Relaxed structures: amorphous Fe85B5Ni5P5

A learned potential made each cell by melting and quenching, and DFT then relaxed it at 0 K.

A cell of the glass, with its volume free (5 B, 85 Fe, 5 Ni and 5 P atoms), relaxed in r2SCAN:
100
Lattice="10.5219 0 0 0 10.5219 0 0 0 10.5219" pbc="T T T"
Fe 8.628 8.438 0.041
B 9.751 2.032 0.206
Fe 1.783 6.341 0.22
Fe 3.569 2.343 0.403
Fe 6.285 2.573 0.372
Fe 1.159 1.431 0.458
Fe 0.753 9.023 0.46
Fe 7.218 0.093 0.568
B 5.017 4.208 0.818
Fe 10.057 6.337 0.792
Fe 0.525 3.794 0.908
Fe 4.781 0.487 1.032
Ni 5.917 7.829 1.047
Fe 3.318 8.493 0.951
Fe 3.07 4.485 1.328
Fe 7.773 6.42 1.528
Fe 9.735 0.211 1.604
Fe 8.532 2.302 1.76
B 9.798 8.267 1.753
Fe 6.911 4.017 2.118
Fe 2.026 10.443 2.138
P 3.123 6.505 2.163
P 5.947 9.578 2.317
Fe 5.285 5.749 2.418
Fe 4.756 2.821 2.463
Fe 9.285 4.567 2.499
Fe 1.24 7.719 2.478
Fe 2.291 2.553 2.62
Fe 8.115 9.117 2.607
Fe 6.713 1.191 2.737
Fe 1.112 5.212 3.1
Fe 4.277 8.363 3.138
Fe 4.156 0.405 3.314
Fe 10.435 2.586 3.256
Fe 9.397 6.867 3.296
Fe 10.417 9.364 3.479
Fe 6.627 7.53 3.765
Fe 3.44 4.614 3.92
Fe 7.569 5.37 4.048
Fe 8.808 0.6 4.06
P 5.746 3.882 4.21
Fe 2.211 9.168 4.341
Fe 1.479 0.921 4.362
Fe 8.081 2.984 4.359
Fe 2.93 6.901 4.361
Fe 6.328 9.767 4.566
Fe 3.759 2.4 4.836
Fe 1.543 3.37 4.896
Fe 9.882 4.738 5.043
Fe 0.444 7.396 4.973
Fe 6.076 1.543 5.113
Fe 8.647 8.397 5.107
Ni 5.437 5.926 5.155
Fe 3.845 0.103 5.548
Fe 4.56 8.336 5.57
Fe 10.013 2.214 5.734
Fe 1.686 5.551 5.764
Fe 10.516 10.01 5.889
B 1.988 10.151 6.222
Fe 7.884 10.445 6.213
Fe 7.903 5.852 6.42
P 3.739 6.28 6.439
Fe 6.136 3.795 6.455
Fe 1.77 1.594 6.666
Fe 6.721 7.994 6.675
Fe 2.102 8.098 6.671
Fe 3.271 3.924 6.896
B 0.094 8.252 6.937
Fe 4.502 1.909 7.108
Fe 10.233 6.226 7.098
Fe 5.64 10.15 7.114
Ni 0.849 3.918 7.23
Ni 7.046 1.794 7.389
Fe 8.919 3.732 7.476
Fe 9.443 0.915 7.627
Fe 8.859 8.607 7.784
Fe 5.617 5.735 7.877
Fe 3.401 10.185 7.859
Fe 4.412 7.834 7.964
Fe 2.222 6.063 8.211
Fe 1.002 10.026 8.226
P 6.903 3.796 8.731
Fe 2.685 1.911 8.76
Fe 7.357 10.109 8.773
Fe 0.166 2.454 8.971
Fe 8.461 6.161 8.966
Fe 0.213 7.619 9.06
Fe 5.268 1.151 9.249
Fe 4.603 3.84 9.178
Fe 0.08 5.063 9.238
Fe 6.656 7.66 9.206
Ni 2.542 8.26 9.3
Fe 8.105 1.887 9.51
Fe 2.264 4.109 9.552
Fe 5.004 9.273 9.735
Fe 9.697 10.512 9.763
Fe 4.22 6.277 10.241
Fe 2.843 10.486 10.192
Fe 6.444 5.353 10.406
Fe 8.657 4.113 10.503

A cell of the glass, with its volume free (5 B, 85 Fe, 5 Ni and 5 P atoms), relaxed in r2SCAN:
100
Lattice="10.542 0 0 0 10.542 0 0 0 10.542" pbc="T T T"
Fe 2.478 1.425 0.088
Ni 7.164 0.14 0.229
Fe 4.833 0.84 0.228
Fe 0.978 9.959 0.194
P 8.431 6.059 0.491
Fe 4.479 3.165 0.641
Fe 0.305 2.361 0.686
Fe 7.439 8.213 0.838
Fe 7.021 2.912 0.892
Fe 10.13 7.731 0.912
Fe 3.128 9.588 1.045
Fe 9.191 4.014 1.166
Fe 4.898 7.281 1.214
Fe 9.496 10.17 1.277
Fe 0.785 5.249 1.388
Fe 3.418 5.255 1.358
Fe 6.286 5.25 1.4
Fe 2.34 7.337 1.779
Fe 5.398 9.654 1.832
Fe 2.169 3.237 1.968
Fe 1.29 0.791 2.263
Fe 8.839 1.781 2.275
Fe 3.731 1.33 2.402
Fe 6.145 1.49 2.546
Fe 0.897 9.105 2.723
Fe 7.607 10.152 2.677
Fe 8.47 5.938 2.763
Fe 4.946 3.76 2.949
B 4.372 8.255 3.041
Fe 9.087 8.358 3.017
Fe 7.538 3.541 3.249
Fe 6.583 7.741 3.2
Fe 0.356 6.817 3.255
Fe 4.419 6.22 3.428
Fe 3.247 9.883 3.53
Fe 10.325 4.431 3.575
Fe 2.272 5.134 3.624
Fe 9.849 0.231 3.858
Fe 0.942 2.341 4.112
P 3.069 2.88 4.103
Fe 5.645 9.887 4.164
Fe 2.383 7.813 4.319
Fe 6.505 5.578 4.391
Fe 4.817 1.539 4.73
Fe 7.343 1.175 4.842
Fe 9.269 2.496 4.936
Fe 8.129 9.401 4.911
Fe 1.554 0.081 4.962
P 8.554 4.67 5.073
Fe 9.041 6.852 5.099
Fe 4.575 8.021 5.184
Fe 0.105 8.631 5.219
Fe 4.518 4.061 5.35
Fe 0.931 6.235 5.542
Ni 6.802 3.515 5.686
Fe 6.777 7.654 5.67
Fe 1.834 3.987 5.832
Fe 3.289 6.115 5.905
Fe 3.726 10.076 6.18
Fe 9.642 0.119 6.52
Fe 3.08 1.839 6.491
Fe 0.451 2.056 6.542
Fe 6.251 9.945 6.502
Fe 10.173 4.581 6.833
Fe 5.504 5.992 6.799
Fe 5.69 1.871 6.948
Ni 8.491 8.572 7.087
Fe 7.988 5.709 7.198
Fe 2.28 8.028 7.157
P 1.309 10.242 7.203
Fe 8.358 2.812 7.452
Fe 3.703 4.287 7.518
Fe 10.329 7.205 7.457
B 6.854 7.412 7.73
Fe 4.796 8.205 7.728
B 3.719 6.411 7.926
P 1.807 3.099 8.03
Fe 6.047 4.09 7.997
Fe 7.797 0.545 8.052
Fe 1.704 5.657 8.059
Fe 5.126 0.138 8.48
Ni 0.453 0.943 8.851
Fe 3.993 2.39 8.887
Fe 7.004 9.043 8.948
Fe 10.345 3.362 8.995
Fe 2.815 9.919 8.977
Fe 8.611 7.24 9.161
Fe 6.467 2.172 9.283
Fe 9.533 9.53 9.259
Fe 8.051 4.336 9.502
Fe 6.299 6.372 9.513
Fe 1.012 7.843 9.534
Fe 10.394 5.635 9.647
Fe 4.19 5.158 9.66
Ni 3.341 7.398 9.659
Fe 8.848 1.677 10.037
Fe 2.091 3.914 10.108
B 5.982 4.178 10.06
Fe 5.046 8.963 10.114
B 1.983 6 10.333

A cell of the glass, with its volume free (5 B, 85 Fe, 5 Ni and 5 P atoms), relaxed in r2SCAN:
100
Lattice="10.5164 0 0 0 10.5164 0 0 0 10.5164" pbc="T T T"
Fe 3.546 4.219 0.06
Fe 10.162 7.259 0.062
Fe 8.427 0.201 0.261
Fe 1.024 3.793 0.321
Fe 3.881 8.771 0.25
B 5.509 3.456 0.36
P 3.639 6.451 0.567
Fe 0.125 1.527 0.735
Fe 8.111 8.282 0.655
Fe 2.041 10.347 0.687
B 8.304 2.14 0.889
Fe 10.348 9.552 1.034
Fe 1.831 7.758 1.24
Fe 4.295 0.641 1.309
Fe 2.599 2.302 1.311
Fe 8.154 5.91 1.283
Fe 6.024 9.447 1.252
Fe 5.492 5.293 1.381
Fe 9.343 3.765 1.614
Ni 0.268 5.735 1.74
Fe 7.047 3.421 1.937
Fe 6.636 1.105 2.347
Fe 2.576 5.117 2.26
Fe 4.637 3.191 2.375
Fe 4.527 7.358 2.493
P 0.602 2.821 2.587
Fe 9.753 7.784 2.574
Fe 8.092 9.672 2.614
Fe 9.202 1.323 2.661
Fe 6.971 7.464 2.676
B 1.2 9.14 2.676
Fe 3.346 9.415 2.849
Fe 1.387 0.699 2.908
Fe 1.555 7.218 3.544
Fe 6.741 5.141 3.599
Fe 2.529 3.111 3.742
Fe 8.992 5.864 3.674
Fe 4.393 1.146 3.765
Ni 0.481 4.56 3.864
Fe 5.779 9.448 3.936
Fe 4.418 5.247 4.021
Fe 10.095 9.829 3.971
Fe 8.726 3.421 4.056
Fe 6.336 2.786 4.198
Fe 7.815 0.613 4.616
Fe 3.627 7.64 4.734
Fe 8.227 8.411 4.739
Fe 1.743 9.429 4.827
Fe 0 1.764 4.912
Fe 6.193 6.985 4.969
P 2.413 1.211 5.06
Fe 2.227 5.328 5.192
Fe 10.286 6.984 5.332
Fe 4.093 3.318 5.449
B 1.748 7.463 5.619
Fe 4.07 10.278 5.858
Fe 5.905 1.483 6.07
Fe 6.347 4.442 6.111
Fe 10.073 4.461 6.079
Fe 8.172 5.999 6.091
Fe 8.198 2.502 6.187
Fe 1.639 3.111 6.341
P 5.008 8.26 6.347
Fe 9.393 10.384 6.339
Ni 6.662 9.671 6.471
Fe 4.266 5.844 6.558
Fe 1.406 0.348 6.991
Fe 0.419 8.568 7.003
Ni 8.393 8.15 7.127
Fe 2.812 8.451 7.074
Fe 3.457 1.676 7.229
Fe 10.186 2.09 7.397
Fe 1.722 6.248 7.357
P 4.983 3.251 7.575
Fe 6.251 6.828 7.681
Fe 8.432 4.457 7.968
Fe 10.036 6.495 8.091
Fe 5.517 0.622 8.17
Ni 6.916 2.684 8.234
Fe 2.985 4.142 8.168
Fe 8.151 0.605 8.27
Fe 0.544 4.213 8.333
Fe 4.717 8.848 8.459
Fe 3.761 6.652 8.821
Fe 3.052 10.511 8.937
Fe 0.207 0.256 9.138
Fe 1.713 2.137 9.119
Fe 5.52 4.902 9.078
Fe 9.348 8.91 9.068
Fe 7.968 6.649 9.298
Fe 1.438 8.473 9.284
Fe 6.867 9.256 9.289
Fe 9.302 2.549 9.564
Fe 4.22 2.101 9.762
Fe 1.623 5.923 9.918
B 5.035 10.419 10.006
Fe 9.662 5.013 10.071
Fe 7.431 4.075 10.256
Fe 6.479 1.523 10.423
Fe 5.897 7.186 10.462

A cell of the glass, with its volume free (5 B, 85 Fe, 5 Ni and 5 P atoms), relaxed in r2SCAN:
100
Lattice="10.5251 0 0 0 10.5251 0 0 0 10.5251" pbc="T T T"
Fe 5.809 1.475 0.242
Fe 3.703 2.815 0.198
Fe 2.778 5.244 0.198
B 8.934 10.344 0.211
Fe 1.357 7.644 0.325
Fe 4.483 7.931 0.256
Ni 10.05 1.522 0.389
Ni 1.18 3.518 0.548
Fe 7.703 3.072 0.557
Fe 1.804 1.325 1.267
Fe 9.481 6.717 1.33
Fe 6.882 7.397 1.369
Fe 9.631 4.044 1.471
Fe 0.115 9.887 1.511
Fe 2.89 9.328 1.606
Fe 7.878 0.875 1.734
Fe 5.533 9.979 1.66
Fe 5.096 5.667 1.817
Fe 8.479 9.025 1.772
Fe 0.945 5.469 1.946
Fe 5.705 3.147 2.042
Fe 7.553 5.156 2.141
Fe 2.89 6.787 2.088
Fe 3.956 1.379 2.205
Fe 3.123 4.115 2.397
Fe 10.103 1.696 2.799
Fe 0.728 7.821 2.796
Fe 4.878 7.966 2.776
Fe 8.054 3.035 3.323
Fe 1.654 10.516 3.261
Fe 6.124 1.204 3.462
Fe 8.749 7.348 3.53
Fe 6.918 9.193 3.572
Fe 1.063 3.371 3.695
Fe 9.752 5.13 3.807
Fe 4.322 10.105 3.837
Ni 9.926 9.618 3.861
Ni 6.017 4.238 4.006
Fe 4.142 5.941 3.99
Fe 6.535 6.603 3.992
Fe 2.79 8.159 4.139
P 2.737 1.681 4.23
Fe 8.383 0.655 4.37
Fe 1.781 5.78 4.376
Fe 3.928 3.567 4.652
B 1.171 9.292 4.81
Fe 0.231 7.547 5.134
Fe 0.574 1.139 5.231
Fe 9.325 2.795 5.372
Fe 5.005 8.21 5.38
Fe 6.897 2.205 5.536
Fe 2.712 10.334 5.634
Fe 4.573 1.311 5.711
Fe 7.567 4.572 5.69
B 3.551 6.811 5.745
Fe 8.379 8.768 5.705
Fe 6.383 10.256 5.652
P 8.947 6.395 5.758
P 0.692 3.986 6.048
Ni 5.241 5.584 5.982
Fe 2.883 5.026 6.482
Fe 0.088 9.727 6.526
Fe 2.44 2.516 6.621
Fe 6.896 7.095 6.603
Fe 2.25 8.129 6.593
Fe 5.235 3.389 6.755
Fe 8.508 0.579 6.877
Fe 0.617 6.169 7.018
Fe 4.402 9.817 7.298
Fe 10.483 2.095 7.468
Fe 9.38 4.64 7.453
Fe 7.842 2.905 7.699
Fe 4.638 7.307 7.696
Fe 1.918 0.11 7.796
Fe 6.179 0.974 7.799
B 9.106 9.069 7.776
Fe 7.028 9.19 7.899
Fe 8.837 7.001 8.016
Fe 6.547 5.12 8.176
Fe 3.904 1.657 8.306
Fe 1.339 4.128 8.407
Fe 0.547 8.25 8.441
Fe 3.786 4.1 8.584
Fe 2.386 6.412 8.695
Fe 9.985 0.095 8.829
P 5.868 2.906 8.96
Fe 2.999 8.708 9.033
B 5.175 9.018 9.064
Fe 1.628 1.918 9.354
Fe 6.597 7.284 9.395
Fe 7.973 1.185 9.484
Fe 9.689 3.341 9.496
P 4.6 6.013 9.52
Fe 0.119 5.793 9.766
Fe 9.077 8.337 9.969
Fe 8.203 5.465 10.091
Fe 1.357 10.076 10.115
Fe 3.872 0.133 10.193
Fe 6.814 9.648 10.28
Fe 5.856 4.479 10.502
